Relaxed structures: amorphous Ni76N18P6

A learned potential made each cell by melting and quenching, and DFT then relaxed it at 0 K.

A cell of the glass, with its volume free (18 N, 76 Ni and 6 P atoms), relaxed in r2SCAN:
100
Lattice="10.1109 0 0 0 10.1109 0 0 0 10.1109" pbc="T T T"
N 9.965 4.372 0.08
Ni 3.741 9.372 0.069
Ni 8.147 4.337 0.351
Ni 7.131 1.461 0.511
N 0.862 1.361 0.749
Ni 1.139 3.159 0.694
Ni 2.965 6.681 0.815
Ni 0.307 7.583 0.847
N 5.527 2.379 0.874
P 6.701 9.308 1.021
Ni 8.846 9.636 1.136
Ni 2.592 1.186 1.329
Ni 5.345 5.668 1.491
Ni 4.049 3.103 1.643
Ni 5.166 0.717 1.682
Ni 0.013 5.032 1.792
Ni 7.218 7.311 1.865
N 3.599 9.838 1.92
Ni 8.885 2.685 1.958
Ni 4.518 8.208 2.113
Ni 2.027 8.972 2.088
Ni 6.487 3.238 2.17
Ni 0.385 0.889 2.448
Ni 2.362 4.499 2.588
P 9.194 6.749 2.606
Ni 7.698 5.111 2.829
P 3.647 6.238 2.868
Ni 1.407 6.768 2.868
Ni 9.991 8.66 3.048
Ni 6.406 9.244 3.19
N 9.333 1.865 3.564
Ni 0.454 3.27 3.643
Ni 4.77 4.468 3.614
Ni 4.044 0.001 3.682
Ni 2.87 2.293 3.726
Ni 8.532 0.216 3.831
Ni 5.573 6.875 3.766
N 6.531 3.99 3.924
Ni 7.937 2.85 4.209
Ni 7.966 7.535 4.284
Ni 3.283 7.798 4.344
N 2.048 3.822 4.378
Ni 9.58 5.492 4.411
Ni 1.608 10.084 4.367
Ni 2.109 5.593 4.837
N 7.304 9.298 4.82
Ni 6.367 0.771 5.057
P 4.349 1.588 5.14
Ni 0.526 7.646 5.057
Ni 6.836 5.429 5.157
N 2.023 8.673 5.415
Ni 9.702 1.562 5.454
Ni 6.041 3.09 5.616
Ni 5.805 8.514 5.618
Ni 3.598 3.814 5.663
Ni 1.092 3.616 6.023
Ni 4.651 6.361 6.001
Ni 3.609 9.607 5.971
Ni 2.477 1.632 6.245
P 8.465 6.486 6.232
Ni 8.55 8.824 6.212
Ni 8.546 4.067 6.315
Ni 2.466 7.344 6.64
N 9.563 0.178 6.709
Ni 0.336 5.803 6.74
Ni 1.036 9.402 6.833
N 9.778 2.872 6.852
N 4.305 4.948 7.041
Ni 5.148 1.167 7.187
N 6.112 2.824 7.439
Ni 6.761 7.233 7.449
Ni 6.268 4.743 7.46
Ni 2.53 5.03 7.621
Ni 0.478 1.428 7.686
Ni 4.549 8.437 7.856
Ni 4.376 3.359 7.967
N 1.442 6.537 8.004
Ni 2.789 0.342 8.215
Ni 8.483 5.632 8.328
Ni 9.993 7.627 8.286
Ni 7.652 2.87 8.401
Ni 10.079 3.747 8.442
Ni 8.907 9.832 8.381
N 4.589 0.095 8.61
Ni 2.25 2.695 8.595
Ni 4.556 5.99 8.688
Ni 6.457 9.845 8.867
N 7.848 1.145 8.956
Ni 2.153 7.961 8.975
N 3.854 7.541 9.504
Ni 4.378 1.662 9.635
Ni 1.034 5.66 9.596
P 6.728 5.871 9.556
Ni 7.951 7.838 9.678
Ni 9.414 1.686 9.85
N 9.598 8.692 9.757
Ni 5.719 3.905 9.916
Ni 0.967 9.911 9.858
Ni 3.161 4.353 10.025
Ni 5.606 7.687 10.067

A cell of the glass, with its volume free (18 N, 76 Ni and 6 P atoms), relaxed in r2SCAN:
100
Lattice="10.0762 0 0 0 10.0762 0 0 0 10.0762" pbc="T T T"
Ni 5.469 3.462 0.036
N 8.569 6.344 0.04
Ni 9.46 7.911 0.168
Ni 7.604 4.797 0.288
N 0.722 9.154 0.342
N 6.766 0.594 0.558
Ni 0.864 1.745 0.802
Ni 7.067 7.269 0.856
Ni 4.968 0.481 1.043
N 4.44 2.26 0.961
Ni 7.541 2.185 1.309
Ni 2.516 9.409 1.476
Ni 1.716 5.066 1.629
N 3.557 5.323 1.607
Ni 5.388 5.439 1.58
Ni 7.894 9.781 1.577
N 4.235 8.854 1.722
Ni 9.773 3.655 1.829
Ni 3.313 7.12 1.78
Ni 8.874 5.972 1.89
Ni 3.016 2.05 2.031
Ni 0.134 9.5 2.035
Ni 0.836 7.249 2.157
N 0.747 2.234 2.542
Ni 5.336 2.592 2.555
Ni 5.847 8.557 2.558
Ni 7.233 4.281 2.738
P 6.827 6.626 2.92
Ni 9.242 1.422 3.062
Ni 8.478 8.049 3.082
Ni 3.738 4.304 3.171
Ni 4.037 0.016 3.331
Ni 1.502 0.846 3.41
P 0.196 5.309 3.408
P 7.354 2.337 3.644
Ni 1.457 3.473 3.747
Ni 2.092 8.555 3.75
Ni 2.207 6.16 3.922
Ni 7.548 10.009 3.974
Ni 5.67 5.466 4.262
Ni 9.166 3.561 4.351
N 3.905 5.784 4.399
Ni 8.266 5.841 4.36
Ni 3.293 1.959 4.496
Ni 0.143 7.267 4.52
Ni 5.725 1.344 4.641
N 3.532 9.053 4.745
Ni 9.942 9.671 4.687
Ni 6.502 7.891 4.924
Ni 4.144 7.417 5.262
Ni 4.653 3.503 5.383
N 6.428 9.759 5.362
Ni 7.118 3.758 5.489
Ni 8.398 1.539 5.586
Ni 0.742 1.881 5.647
Ni 2.298 10.061 5.628
Ni 0.686 5.041 5.681
P 2.282 3.326 5.992
Ni 3.188 5.294 5.991
N 0.206 8.427 6.021
Ni 4.715 9.731 6.03
Ni 1.88 7.565 6.175
Ni 8.527 8.055 6.174
Ni 5.799 5.71 6.697
N 7.049 7.096 6.702
N 5.786 3.82 6.788
Ni 8.368 5.673 6.778
Ni 3.32 1.696 7.003
Ni 5.823 2.013 7.001
Ni 9.311 3.476 6.979
Ni 7.142 10.063 7.012
Ni 0.374 9.823 7.22
N 10.046 5.187 7.433
P 9.047 1.364 7.645
Ni 5.577 8.008 7.589
Ni 0.177 7.141 7.797
Ni 4.298 4.002 7.884
Ni 1.724 4.476 7.888
Ni 3.114 8.955 7.855
Ni 3.473 6.473 8.045
N 2.023 7.481 8.035
Ni 7.028 3.981 8.13
Ni 1.041 2.083 8.186
Ni 4.978 0.327 8.48
N 3.232 0.695 8.496
Ni 7.754 7.125 8.521
Ni 7.205 1.458 8.98
Ni 5.5 5.864 9.23
N 6.053 7.585 9.341
Ni 1.798 0.124 9.397
Ni 9.983 5.307 9.41
Ni 9.402 0.193 9.519
Ni 3.265 2.306 9.537
Ni 9.173 2.895 9.479
Ni 6.881 9.257 9.466
N 7.304 3.147 9.75
Ni 1.825 7.618 9.844
P 1.347 3.651 9.932
Ni 3.275 4.871 9.919
Ni 4.458 8.216 10.008

A cell of the glass, with its volume free (18 N, 76 Ni and 6 P atoms), relaxed in r2SCAN:
100
Lattice="10.1021 0 0 0 10.1021 0 0 0 10.1021" pbc="T T T"
Ni 6.86 1.291 0.131
Ni 3.077 2.512 0.554
Ni 8.331 3.173 0.556
Ni 5.41 3.421 0.632
P 8.808 5.309 0.638
Ni 7.148 6.718 0.916
Ni 0.617 2.388 1.184
Ni 2.353 7.121 1.197
Ni 9.189 8.181 1.223
Ni 3.225 9.623 1.157
N 3.773 4.218 1.253
Ni 4.89 7.649 1.314
Ni 0.616 0.057 1.6
N 1.702 8.781 1.563
Ni 6.895 9.269 1.649
N 5.064 9.445 1.618
Ni 1.958 4.66 1.719
Ni 4.957 1.221 1.899
Ni 8.673 1.219 1.998
P 6.858 2.374 2.043
Ni 4.97 5.405 2.077
Ni 7.229 4.55 2.206
Ni 9.753 4.23 2.348
Ni 2.525 1.311 2.647
Ni 8.8 6.244 2.737
N 2.144 6.186 2.755
N 9.912 2.419 2.853
Ni 3.744 3.422 2.952
N 9.591 7.789 3.03
Ni 6.369 7.046 3.313
Ni 8.705 9.315 3.3
Ni 3.607 7.041 3.4
Ni 2.192 9.096 3.366
Ni 4.852 9.282 3.438
N 6.146 5.238 3.561
Ni 6.903 0.908 3.715
Ni 1.27 3.013 3.8
Ni 6.024 3.242 3.844
Ni 0.165 0.899 3.897
Ni 0.906 7.064 3.92
Ni 8.525 2.873 3.988
Ni 2.301 5.039 4.202
Ni 4.331 1.469 4.391
P 6.849 8.875 4.41
P 2.123 1.011 4.762
N 4.364 3.322 4.755
Ni 4.742 5.279 4.784
Ni 8.608 7.41 4.8
Ni 9.914 5.015 4.851
Ni 7.434 5.057 4.893
Ni 5.151 7.726 5.394
Ni 0.853 9.125 5.426
N 1.286 5.955 5.488
Ni 8.711 0.118 5.642
Ni 3.508 9.642 5.582
Ni 2.837 2.948 5.731
N 8.695 3.927 5.72
Ni 5.941 0.197 5.804
Ni 2.876 6.817 5.836
Ni 0.145 2.853 6.108
Ni 7.692 2.418 6.172
N 9.362 8.441 6.157
Ni 5.415 3.543 6.307
N 3.758 8.168 6.596
Ni 7.459 8.39 6.646
Ni 0.323 6.983 6.72
Ni 1.682 0.927 6.886
N 6.147 1.679 6.863
Ni 1.618 4.814 6.881
Ni 6.569 6.045 7.023
Ni 4.329 1.429 7.276
Ni 8.995 4.871 7.288
P 9.588 1.217 7.374
Ni 4.209 5.26 7.523
Ni 2.232 8.593 7.524
Ni 5.096 8.847 7.652
N 5.898 4.55 7.837
Ni 9.818 9.177 7.813
Ni 7.377 0.58 7.868
N 6.473 7.641 7.958
Ni 2.475 3.043 8.246
Ni 6.264 2.761 8.403
N 2.675 4.928 8.425
Ni 8.733 2.759 8.478
Ni 1.69 6.391 8.851
Ni 3.027 0.302 8.954
Ni 0.837 1.275 9.137
Ni 7.118 4.835 9.234
Ni 9.409 6.696 9.18
Ni 5.557 6.784 9.23
Ni 7.435 8.504 9.259
Ni 3.499 7.97 9.368
P 4.711 1.619 9.493
Ni 0.314 4.363 9.526
N 9.317 8.528 9.515
N 1.434 2.867 9.754
Ni 1.146 8.726 9.785
Ni 8.974 0.218 9.89
Ni 5.268 9.632 9.873
Ni 3.654 5.445 9.982

A cell of the glass, with its volume free (18 N, 76 Ni and 6 P atoms), relaxed in r2SCAN:
100
Lattice="10.1025 0 0 0 10.1025 0 0 0 10.1025" pbc="T T T"
Ni 0.367 3.138 0.043
N 2.238 8.821 0.007
Ni 2.163 6.935 0.084
Ni 2.014 0.52 0.412
Ni 9.939 5.407 0.435
Ni 7.466 5.852 0.408
Ni 5.852 3.835 0.697
Ni 6.469 8.117 0.794
Ni 8.262 9.896 0.82
Ni 4.139 1.786 0.863
Ni 2.04 4.689 0.953
Ni 8.291 3.628 1.225
Ni 5.035 6.08 1.235
Ni 5.918 0.2 1.326
Ni 8.781 7.637 1.585
Ni 9.651 1.684 1.903
Ni 1.978 2.461 1.869
Ni 2.594 8.611 1.874
N 1.162 0.824 2.016
Ni 4.022 4.031 2.193
Ni 0.948 6.638 2.193
Ni 0.248 9.391 2.308
P 6.841 6.873 2.454
P 7.653 1.004 2.575
Ni 5.969 2.381 2.569
Ni 0.254 4.097 2.666
Ni 4.907 8.018 2.772
N 8.56 4.391 2.908
Ni 6.736 4.757 2.896
P 2.424 5.232 3.028
N 9.897 7.737 3.041
P 3.855 2.087 3.066
Ni 7.103 9.11 3.189
Ni 4.531 0.142 3.409
Ni 8.973 6.116 3.484
N 3.403 8.785 3.493
Ni 4.686 5.801 3.709
Ni 1.865 0.803 3.752
Ni 8.196 2.851 3.762
Ni 2.584 7.193 3.935
Ni 9.191 0.589 4.166
Ni 2.447 3.351 4.204
Ni 6.54 1.082 4.588
Ni 5.098 3.554 4.623
Ni 6.933 7.019 4.573
Ni 0.388 8.509 4.612
Ni 0.972 5.422 4.701
Ni 0.262 2.637 5.078
Ni 5.611 8.934 5.239
Ni 3.098 9.135 5.3
Ni 3.788 1.449 5.435
N 1.942 1.881 5.363
N 4.544 5.167 5.421
Ni 8.851 4.558 5.51
Ni 7.906 9.183 5.691
N 9.636 9.766 5.702
N 5.51 2.152 5.815
Ni 4.25 6.921 5.842
Ni 9.187 6.915 5.904
Ni 6.28 5.243 6.047
Ni 1.198 0.389 6.156
N 8.916 2.835 6.17
Ni 7.119 2.948 6.247
Ni 1.612 7.208 6.304
Ni 3.008 4.818 6.396
P 0.471 5.372 6.803
Ni 8.929 1.113 6.865
N 3.105 8.108 6.871
N 6.419 9.187 6.942
Ni 5.942 0.819 6.963
Ni 2.168 2.5 7.084
Ni 6.976 7.462 7.058
Ni 4.666 3.025 7.288
Ni 9.873 8.888 7.326
Ni 4.667 8.811 7.498
Ni 9.904 3.36 7.628
N 6.587 5.825 7.745
Ni 8.436 5.488 7.788
N 3.172 3.771 8.097
Ni 3.276 6.718 8.115
Ni 2.172 9.044 8.228
Ni 3.79 0.832 8.509
Ni 6.535 4.194 8.513
Ni 0.307 6.816 8.482
Ni 0.669 1.167 8.599
Ni 1.645 4.782 8.551
Ni 6.54 9.609 8.93
P 8.901 10.064 8.87
Ni 5.651 6.831 8.973
Ni 8.262 7.943 9.217
Ni 5.939 1.892 9.251
Ni 8.53 2.026 9.359
N 8.889 6.255 9.394
Ni 2.544 2.697 9.481
Ni 3.983 4.757 9.489
N 7.179 3.12 9.845
N 4.035 6.599 9.85
N 4.924 0.427 9.891
Ni 4.214 8.694 9.987
Ni 0.374 8.853 9.964

A cell of the glass, with its volume free (18 N, 76 Ni and 6 P atoms), relaxed in r2SCAN:
100
Lattice="10.0978 0 0 0 10.0978 0 0 0 10.0978" pbc="T T T"
Ni 1.659 9.45 0.058
Ni 3.966 3.378 0.398
Ni 8.889 5.066 0.425
Ni 0.309 7.293 0.41
Ni 9.186 9.63 0.406
Ni 3.061 7.483 0.498
Ni 0.178 2.99 0.63
Ni 1.665 5.011 0.656
Ni 6.607 6.177 0.824
Ni 5.951 1.971 0.894
N 5.363 0.205 0.987
P 7.672 3.304 1.043
P 0.699 0.911 1.189
Ni 4.972 8.561 1.479
Ni 8.653 1.455 1.676
N 2.779 3.931 1.724
Ni 3.88 5.461 1.745
Ni 2.463 2.101 1.97
Ni 8.116 7.915 2.127
Ni 5.962 4.127 2.241
N 3.813 7.269 2.228
Ni 6.866 9.992 2.157
Ni 9.748 6.093 2.341
Ni 0.36 9.003 2.335
Ni 4.451 0.724 2.53
Ni 1.956 6.919 2.523
Ni 8.888 3.759 2.713
P 7.625 5.802 2.682
Ni 1.241 4.128 2.846
Ni 5.493 6.715 2.968
Ni 0.404 1.808 3.277
Ni 6.944 2.07 3.405
Ni 3.625 3.728 3.409
N 0.967 5.799 3.598
N 7.347 8.945 3.631
Ni 8.728 0.23 3.784
Ni 5.537 9.202 4.028
N 3.72 9.855 3.999
Ni 3.506 7.89 4.079
N 0.058 9.188 4.126
Ni 7.27 4.509 4.347
Ni 0.27 7.382 4.326
Ni 1.786 9.74 4.322
P 5.428 3.299 4.435
Ni 7.347 7.227 4.449
Ni 3.253 1.561 4.538
Ni 9.819 4.958 4.699
Ni 2.416 5.483 4.734
N 1.414 1.465 4.762
N 7.592 1.252 4.988
Ni 8.856 2.659 4.961
Ni 5.126 5.439 5.123
Ni 1.439 3.212 5.18
Ni 5.672 1.394 5.503
N 3.606 6.688 5.525
Ni 7.337 9.555 5.559
Ni 3.773 3.518 5.866
Ni 9.82 9.052 5.936
Ni 3.871 9.661 5.881
N 6.611 6.434 5.974
Ni 5.172 7.665 6.024
Ni 2.015 7.544 6.175
Ni 0.43 1.361 6.316
Ni 8.135 5.403 6.33
P 9.862 6.816 6.414
Ni 6.425 3.575 6.56
Ni 7.812 1.492 6.82
Ni 0.951 4.995 6.766
Ni 3.465 5.703 7.045
Ni 7.64 7.643 7.092
Ni 3.875 1.539 7.443
Ni 9.205 3.438 7.441
Ni 5.785 9.583 7.511
N 0.136 10.044 7.508
Ni 5.97 5.783 7.577
Ni 1.991 10.059 7.612
N 3.855 9.787 7.731
Ni 1.836 2.978 7.766
N 7.442 2.901 7.97
Ni 4.514 3.802 8.093
Ni 0.367 8.213 8.138
Ni 8.501 9.727 8.111
Ni 3.296 8.06 8.232
Ni 5.987 1.824 8.434
Ni 9.317 5.965 8.375
N 7.053 8.647 8.568
Ni 1.742 6.143 8.653
N 3.333 2.71 8.82
Ni 0.194 1.204 8.864
P 0.473 4.288 8.977
Ni 5.573 7.69 9.219
Ni 6.737 4.152 9.305
Ni 8.154 2.006 9.431
Ni 4.048 5.702 9.405
N 5.812 5.823 9.356
N 1.712 7.794 9.401
Ni 4.277 9.98 9.571
Ni 8.132 7.626 9.681
Ni 2.389 1.541 9.765
Ni 6.784 9.955 9.847

A cell of the glass, with its volume free (18 N, 76 Ni and 6 P atoms), relaxed in r2SCAN:
100
Lattice="10.117 0 0 0 10.117 0 0 0 10.117" pbc="T T T"
Ni 2.422 7.279 0.023
Ni 2.213 1.807 0.291
N 3.849 6.09 0.301
Ni 6.216 -0.001 0.39
Ni 7.136 7.765 0.485
Ni 4.224 4.295 0.578
Ni 8.771 9.778 0.805
Ni 4.669 7.808 0.928
Ni 8.948 3.862 1.014
Ni 6.373 5.275 1.35
Ni 6.096 2.706 1.46
Ni 0.099 1.726 1.56
N 10.091 5.183 1.555
Ni 1.049 9.029 1.631
Ni 1.49 3.992 1.717
Ni 8.464 6.271 1.955
Ni 0.907 6.636 1.97
N 1.848 2.176 2.059
Ni 3.746 2.455 2.056
Ni 3.365 6.067 2.126
P 8.238 8.48 2.324
Ni 5.001 0.281 2.437
Ni 7.905 1.412 2.409
Ni 2.569 0.508 2.714
Ni 6.294 7.576 2.818
Ni 4.898 4.29 3.039
Ni 7.622 3.775 3.059
Ni 3.833 8.374 3.245
Ni 9.57 10.01 3.251
Ni 9.815 4.93 3.369
N 1.231 9.621 3.4
P 6.64 5.57 3.536
N 5.464 9.072 3.539
Ni 5.784 2.097 3.763
N 3.078 6.797 3.848
Ni 7.14 9.741 3.845
Ni 9.643 2.437 3.88
Ni 2.051 2.758 3.868
N 4.032 2.825 3.895
Ni 1.515 7.92 3.906
Ni 2.114 5.244 4.034
Ni 9.222 7.509 3.951
Ni 4.776 6.291 4.482
P 7.642 2.407 4.795
Ni 1.245 0.549 4.922
Ni 3.767 1.258 4.871
P 0.669 4 5.046
Ni 6.298 4.196 5.245
Ni 3.859 3.927 5.342
Ni 7.356 6.506 5.378
Ni 5.368 8.571 5.361
Ni 8.821 0.703 5.497
Ni 8.678 4.32 5.482
Ni 0.259 6.184 5.632
Ni 2.771 6.898 5.771
N 9.029 7.465 5.781
N 4.624 0.072 5.917
Ni 6.308 0.867 5.931
Ni 7.773 8.783 6.109
Ni 3.016 9.373 6.119
Ni 0.454 8.661 6.323
N 0.317 0.51 6.523
Ni 0.226 2.47 6.453
Ni 1.933 4.602 6.703
Ni 4.806 5.661 6.857
Ni 7.692 2.796 7.042
N 2.153 8.058 7.02
N 7.613 0.165 7.183
N 3.762 4.214 7.19
Ni 5.227 3.152 7.314
Ni 7.086 5.106 7.424
Ni 6.212 7.437 7.442
Ni 4.287 0.845 7.527
Ni 9.842 4.737 7.625
Ni 8.799 7.002 7.56
Ni 1.708 0.907 7.653
Ni 9.18 0.856 7.925
Ni 1.244 6.817 7.888
Ni 3.775 7.779 7.898
Ni 6.561 1.163 8.342
Ni 2.852 3.001 8.326
N 1.391 4.342 8.531
Ni 7.721 9.084 8.654
Ni 3.095 5.347 8.752
N 3.077 1.173 8.899
P 8.49 3.705 8.895
Ni 0.385 2.819 9.108
P 5.456 8.545 9.156
N 8.462 7.487 9.303
Ni 6.402 3.689 9.388
Ni 5.408 6.102 9.351
Ni 8.015 5.725 9.594
Ni 0.552 0.248 9.705
Ni 0.044 7.876 9.747
Ni 3.388 9.589 9.747
Ni 4.573 1.893 9.812
Ni 0.682 5.355 9.911
N 6.385 1.821 10.048
Ni 8.259 1.813 10.047
N 1.613 8.924 10.019
